Relaxed structures: R-3m RbTmS2(0001) on P63mc CdS(10-10)

2 cells of RbTmS2(0001) on 1 of CdS(10-10), with [11-20] along [1-210]; the film is strained by +4.2% and −2.0% in the plane and −1.0% along its normal. The learned potential PET-MAD placed the film on the substrate, for up to three pairs of terminations. DFT then relaxed up to 6 Å on each side of the interface, with the rest of the substrate held and the rest of the film rigid, and the same atoms of each slab alone.

The interface (12 Cd, 6 Rb, 24 S and 6 Tm atoms), relaxed in r2SCAN+rVV10:
48
Lattice="4.1492 0 0 0 6.7608 0 0 0 57.6" pbc="T T F"
S 2.075 4.019 6.506
Cd 2.078 6.305 7.257
Cd 0 3.365 7.746
S 0.002 0.775 7.894
S 0 4.176 10.211
Cd 0 6.713 10.314
S 2.075 0.842 11.438
Cd 2.075 3.383 11.438
Cd 2.075 0.003 13.833
S 2.075 4.223 13.833
S 0 0.842 15.031
Cd 0 3.383 15.031
Cd 0 0.003 17.427
S 0 4.223 17.427
S 2.075 0.842 18.624
Cd 2.075 3.383 18.624
Cd 2.075 0.003 21.02
S 2.075 4.223 21.02
Cd 0 3.346 22.15
S 0 0.803 22.265
S 0.002 4.139 24.61
Cd 0.003 6.715 24.675
Cd 2.076 2.934 25.269
S 2.078 0.61 25.978
Rb 0.013 0.454 28.85
S 2.09 1.535 30.987
S 0.015 4.911 30.993
Tm 0.015 2.643 32.4
Tm 2.09 5.989 32.403
S 0.015 0.353 33.855
S 2.09 3.721 33.863
Rb 2.091 1.402 36.189
Rb 0.016 4.783 36.189
S 0.015 2.551 38.521
S 2.09 5.931 38.521
Tm 0.016 0.276 39.955
Tm 2.091 3.656 39.955
S 2.09 1.382 41.39
S 0.016 4.762 41.39
Rb 0.016 2.529 43.72
Rb 2.091 5.91 43.72
S 0.013 0.212 46.034
S 2.088 3.614 46.032
Tm 2.086 1.342 47.518
Tm 0.012 4.689 47.532
S 0.015 2.42 48.994
S 2.088 5.796 49.01
Rb 0.014 0.126 51.064

The strained slab of R-3m RbTmS2(0001) alone (6 Rb, 12 S and 6 Tm atoms), relaxed in r2SCAN+rVV10:
24
Lattice="4.1492 0 0 0 6.7608 0 0 0 35.84" pbc="T T F"
Rb 0.022 0.459 6.931
S 2.097 1.534 8.939
S 0.022 4.901 8.943
Tm 0.022 2.648 10.38
Tm 2.096 5.985 10.375
S 0.022 0.354 11.811
S 2.096 3.718 11.819
Rb 2.096 1.403 14.155
Rb 0.022 4.783 14.155
S 0.021 2.551 16.487
S 2.095 5.931 16.487
Tm 0.021 0.276 17.921
Tm 2.096 3.656 17.921
S 2.096 1.382 19.356
S 0.021 4.763 19.356
Rb 0.022 2.53 21.686
Rb 2.096 5.91 21.686
S 0.019 0.213 24
S 2.093 3.615 23.998
Tm 2.091 1.342 25.484
Tm 0.017 4.69 25.498
S 0.021 2.421 26.96
S 2.094 5.797 26.976
Rb 0.02 0.126 29.03
